Relaxed structures from a DFT study of Co(CO)3(NO) adsorbed on bare NiSi(010), in the setting Pnma, whose b is the shortest axis

They can include metastable forms and reference structures, such as a clean host or a free molecule. Learned potentials proposed many of the starting structures, and made any amorphous part.

A slab (C3CoNNi40O4Si40), relaxed in r2SCAN+rVV10 with the first 32 atoms held:
89
Lattice="10.1792 0 0 0 11.0949 0 0 0 28" pbc="T T F"
Si 4.181 0.468 5
Si 9.271 0.468 5
Si 1.636 2.305 5
Si 6.726 2.305 5
Ni 5.048 3.819 5
Ni 10.138 3.819 5
Ni 2.503 4.502 5
Ni 7.593 4.502 5
Si 4.181 6.016 5
Si 9.271 6.016 5
Si 1.636 7.853 5
Si 6.726 7.853 5
Ni 5.048 9.367 5
Ni 10.138 9.367 5
Ni 2.503 10.049 5
Ni 7.593 10.049 5
Ni 2.586 1.046 6.674
Ni 7.676 1.046 6.674
Ni 0.041 1.728 6.674
Ni 5.131 1.728 6.674
Si 3.453 3.242 6.674
Si 8.543 3.242 6.674
Si 0.908 5.079 6.674
Si 5.998 5.079 6.674
Ni 2.586 6.593 6.674
Ni 7.676 6.593 6.674
Ni 0.041 7.276 6.674
Ni 5.131 7.276 6.674
Si 3.453 8.79 6.674
Si 8.543 8.79 6.674
Si 0.908 10.627 6.674
Si 5.998 10.627 6.674
Si 4.183 0.453 8.337
Si 1.618 2.325 8.316
Si 6.717 2.318 8.337
Ni 10.109 3.81 8.318
Ni 2.497 4.508 8.315
Si 4.207 6.008 8.33
Si 9.258 6.021 8.337
Si 1.611 7.871 8.317
Ni 7.584 10.052 8.338
Si 9.258 0.489 8.351
Ni 5.035 3.826 8.365
Ni 7.59 4.509 8.35
Si 6.726 7.845 8.357
Ni 5.043 9.352 8.355
Ni 10.122 9.375 8.367
Ni 2.495 10.039 8.38
Ni 2.593 6.581 9.868
Ni 2.582 1.08 9.973
Ni 7.659 1.079 10.003
Ni 5.101 1.74 10.007
Ni 0.041 1.755 10.039
Si 3.412 3.284 10.034
Si 0.882 5.046 9.963
Si 6.042 5.083 10.007
Ni 0.04 7.23 10.041
Si 3.472 8.725 10.035
Si 8.535 8.782 10.023
Si 0.894 10.686 10.007
Si 5.994 10.656 10.015
Si 8.56 3.259 10.055
Ni 7.694 6.621 10.06
Ni 5.138 7.223 10.083
Ni 4.999 3.859 11.525
Ni 5.013 9.396 11.545
Ni 10.107 9.381 11.507
Ni 2.462 10.035 11.482
Ni 7.554 10.066 11.545
Si 4.173 0.411 11.636
Si 9.279 0.393 11.627
Si 1.734 2.391 11.637
Si 6.705 2.386 11.637
Ni 7.561 4.508 11.575
Ni 2.411 4.634 11.599
Si 1.628 7.9 11.582
Ni 10.125 3.744 11.714
Si 9.344 5.923 11.685
Si 6.742 7.958 11.675
Si 4.285 5.972 11.783
N 2.176 6.421 12.501
O 3.512 6.738 13.097
Co 0.731 5.402 13.477
C 9.875 3.903 13.692
O 9.303 3.174 14.392
C 9.972 6.595 14.353
C 1.927 4.832 14.677
O 9.381 7.331 15
O 2.665 4.5 15.476

A slab (C3CoNNi40O4Si40), relaxed in r2SCAN+rVV10 with the first 32 atoms held:
89
Lattice="10.1792 0 0 0 11.0949 0 0 0 28" pbc="T T F"
Si 4.181 0.468 5
Si 9.271 0.468 5
Si 1.636 2.305 5
Si 6.726 2.305 5
Ni 5.048 3.819 5
Ni 10.138 3.819 5
Ni 2.503 4.502 5
Ni 7.593 4.502 5
Si 4.181 6.016 5
Si 9.271 6.016 5
Si 1.636 7.853 5
Si 6.726 7.853 5
Ni 5.048 9.367 5
Ni 10.138 9.367 5
Ni 2.503 10.049 5
Ni 7.593 10.049 5
Ni 2.586 1.046 6.674
Ni 7.676 1.046 6.674
Ni 0.041 1.728 6.674
Ni 5.131 1.728 6.674
Si 3.453 3.242 6.674
Si 8.543 3.242 6.674
Si 0.908 5.079 6.674
Si 5.998 5.079 6.674
Ni 2.586 6.593 6.674
Ni 7.676 6.593 6.674
Ni 0.041 7.276 6.674
Ni 5.131 7.276 6.674
Si 3.453 8.79 6.674
Si 8.543 8.79 6.674
Si 0.908 10.627 6.674
Si 5.998 10.627 6.674
Si 4.156 0.471 8.332
Ni 5.042 3.789 8.329
Ni 2.485 4.458 8.348
Si 4.169 5.933 8.252
Si 9.268 5.956 8.307
Si 1.605 7.89 8.289
Si 6.758 7.932 8.274
Ni 5.035 9.41 8.347
Ni 10.119 9.398 8.346
Si 9.266 0.518 8.39
Si 1.63 2.27 8.378
Si 6.743 2.281 8.358
Ni 10.123 3.776 8.355
Ni 7.567 4.461 8.392
Ni 2.477 10.077 8.353
Ni 7.59 10.094 8.361
Ni 5.139 7.29 9.755
Ni 2.574 6.565 9.855
Ni 7.668 6.601 9.897
Ni 0.042 7.234 9.931
Si 3.419 8.723 9.934
Ni 5.137 1.705 9.955
Si 0.905 5.067 9.997
Si 5.922 5.156 9.991
Si 8.555 8.754 9.993
Ni 2.6 1.084 10.101
Ni 7.637 1.082 10.138
Ni 0.045 1.7 10.142
Si 8.549 3.223 10.089
Si 3.525 3.301 10.093
Si 0.926 10.632 10.061
Si 5.988 10.611 10.09
Ni 7.505 4.579 11.501
Ni 4.971 9.153 11.501
Ni 10.156 9.232 11.529
Ni 2.466 9.916 11.526
Si 9.268 0.222 11.629
Ni 10.107 3.876 11.564
Ni 2.52 4.704 11.612
Si 9.269 6.002 11.603
Si 4.168 6.438 11.638
Si 1.748 7.765 11.647
Si 6.77 7.787 11.612
Ni 7.536 9.923 11.557
Si 4.157 0.26 11.66
Si 1.712 2.466 11.71
Si 6.552 2.476 11.707
Ni 4.991 4.205 11.785
N 4.626 1.488 12.792
O 6.043 1.562 13.069
Co 3.459 3.002 13.318
C 5.034 4.092 13.702
C 2.4 4.373 13.724
O 1.778 5.134 14.334
O 5.604 4.525 14.612
C 3.124 2.136 14.806
O 2.911 1.56 15.766

A slab (C3CoNNi40O4Si40), relaxed in rev-vdW-DF2 with the first 32 atoms held:
89
Lattice="10.2708 0 0 0 11.1947 0 0 0 28.252" pbc="T T F"
Si 4.219 0.472 5.045
Si 9.354 0.472 5.045
Si 1.651 2.326 5.045
Si 6.787 2.326 5.045
Ni 5.093 3.853 5.045
Ni 10.229 3.853 5.045
Ni 2.526 4.543 5.045
Ni 7.661 4.543 5.045
Si 4.219 6.07 5.045
Si 9.354 6.07 5.045
Si 1.651 7.924 5.045
Si 6.787 7.924 5.045
Ni 5.093 9.451 5.045
Ni 10.229 9.451 5.045
Ni 2.526 10.139 5.045
Ni 7.661 10.139 5.045
Ni 2.609 1.055 6.734
Ni 7.745 1.055 6.734
Ni 0.041 1.744 6.734
Ni 5.177 1.744 6.734
Si 3.484 3.271 6.734
Si 8.62 3.271 6.734
Si 0.916 5.125 6.734
Si 6.052 5.125 6.734
Ni 2.609 6.652 6.734
Ni 7.745 6.652 6.734
Ni 0.041 7.341 6.734
Ni 5.177 7.341 6.734
Si 3.484 8.869 6.734
Si 8.62 8.869 6.734
Si 0.916 10.723 6.734
Si 6.052 10.723 6.734
Si 4.207 0.464 8.414
Si 9.327 0.501 8.427
Si 1.619 2.341 8.391
Si 6.761 2.333 8.411
Ni 10.196 3.847 8.389
Ni 5.075 3.862 8.438
Ni 2.516 4.543 8.386
Ni 7.656 4.546 8.415
Si 4.234 6.062 8.401
Si 9.329 6.079 8.409
Si 1.611 7.941 8.387
Si 6.773 7.916 8.428
Ni 5.085 9.442 8.426
Ni 10.209 9.464 8.438
Ni 7.649 10.143 8.409
Ni 2.514 10.127 8.453
Ni 2.612 6.645 9.942
Si 0.895 5.092 10.046
Ni 2.599 1.092 10.059
Ni 7.723 1.097 10.094
Ni 0.036 1.77 10.126
Ni 5.142 1.755 10.103
Si 3.445 3.318 10.125
Si 8.639 3.293 10.136
Si 6.109 5.125 10.083
Ni 7.76 6.688 10.137
Ni 0.035 7.291 10.126
Si 3.51 8.802 10.115
Si 8.62 8.865 10.103
Si 0.904 10.782 10.092
Si 6.055 10.751 10.099
Ni 5.184 7.284 10.165
Ni 5.043 3.909 11.624
Ni 5.06 9.481 11.637
Ni 10.194 9.47 11.609
Ni 2.481 10.114 11.578
Ni 7.623 10.147 11.641
Si 4.197 0.409 11.741
Si 9.352 0.402 11.74
Si 1.738 2.412 11.746
Si 6.758 2.418 11.747
Ni 7.63 4.557 11.671
Ni 2.431 4.685 11.697
Si 1.629 7.965 11.675
Ni 10.207 3.783 11.806
Si 9.421 5.987 11.794
Si 6.793 8.02 11.784
Si 4.319 6.038 11.886
N 2.176 6.478 12.604
O 3.519 6.815 13.2
Co 0.747 5.438 13.586
C 9.965 3.93 13.789
O 9.392 3.2 14.501
C 10.094 6.624 14.51
C 1.955 4.829 14.768
O 9.516 7.353 15.191
O 2.698 4.465 15.562

A slab (C3CoNNi40O4Si40), relaxed in vdW-DF2 with the first 32 atoms held:
89
Lattice="10.5823 0 0 0 11.5342 0 0 0 29.1088" pbc="T T F"
Si 4.347 0.486 5.198
Si 9.638 0.486 5.198
Si 1.701 2.396 5.198
Si 6.992 2.396 5.198
Ni 5.248 3.97 5.198
Ni 10.54 3.97 5.198
Ni 2.602 4.68 5.198
Ni 7.894 4.68 5.198
Si 4.347 6.254 5.198
Si 9.638 6.254 5.198
Si 1.701 8.164 5.198
Si 6.992 8.164 5.198
Ni 5.248 9.738 5.198
Ni 10.54 9.738 5.198
Ni 2.602 10.447 5.198
Ni 7.894 10.447 5.198
Ni 2.688 1.087 6.938
Ni 7.98 1.087 6.938
Ni 0.043 1.796 6.938
Ni 5.334 1.796 6.938
Si 3.59 3.37 6.938
Si 8.881 3.37 6.938
Si 0.944 5.28 6.938
Si 6.236 5.28 6.938
Ni 2.688 6.854 6.938
Ni 7.98 6.854 6.938
Ni 0.043 7.564 6.938
Ni 5.334 7.564 6.938
Si 3.59 9.138 6.938
Si 8.881 9.138 6.938
Si 0.944 11.048 6.938
Si 6.236 11.048 6.938
Si 1.653 2.42 8.634
Ni 10.52 3.981 8.632
Ni 2.609 4.644 8.64
Si 4.355 6.22 8.64
Si 9.602 6.238 8.644
Si 1.633 8.222 8.587
Si 4.319 0.479 8.67
Si 9.59 0.514 8.678
Si 6.952 2.408 8.656
Ni 5.251 4 8.686
Ni 7.909 4.65 8.665
Si 6.962 8.186 8.658
Ni 5.26 9.773 8.676
Ni 10.533 9.796 8.69
Ni 2.61 10.415 8.711
Ni 7.9 10.43 8.658
Ni 2.645 6.878 10.122
Si 0.923 5.275 10.312
Si 6.321 5.309 10.342
Ni 2.658 1.154 10.371
Ni 7.937 1.172 10.413
Ni 0.013 1.796 10.439
Ni 5.275 1.791 10.433
Si 3.56 3.398 10.45
Ni 7.973 6.93 10.395
Ni 0.013 7.472 10.419
Si 3.629 9.008 10.395
Si 8.899 9.094 10.381
Si 0.942 11.143 10.401
Si 6.253 11.122 10.402
Si 8.925 3.367 10.453
Ni 5.324 7.457 10.482
Ni 2.571 10.359 11.844
Ni 5.212 4.094 11.918
Ni 7.872 4.707 11.94
Ni 10.53 9.741 11.876
Ni 5.227 9.762 11.893
Ni 7.871 10.409 11.907
Ni 2.515 4.856 11.98
Si 1.676 8.181 11.969
Si 4.288 0.348 12.066
Si 9.621 0.338 12.076
Si 1.764 2.554 12.063
Si 6.935 2.574 12.095
Ni 10.545 3.966 12.103
Si 9.682 6.147 12.125
Si 6.975 8.275 12.119
Si 4.447 6.222 12.285
N 2.193 6.694 12.928
O 3.606 7.044 13.543
Co 0.734 5.668 14.043
C 10.295 4.135 14.288
O 9.714 3.335 14.908
C 10.398 6.956 14.935
C 2.027 5.139 15.262
O 9.827 7.726 15.576
O 2.801 4.847 16.056
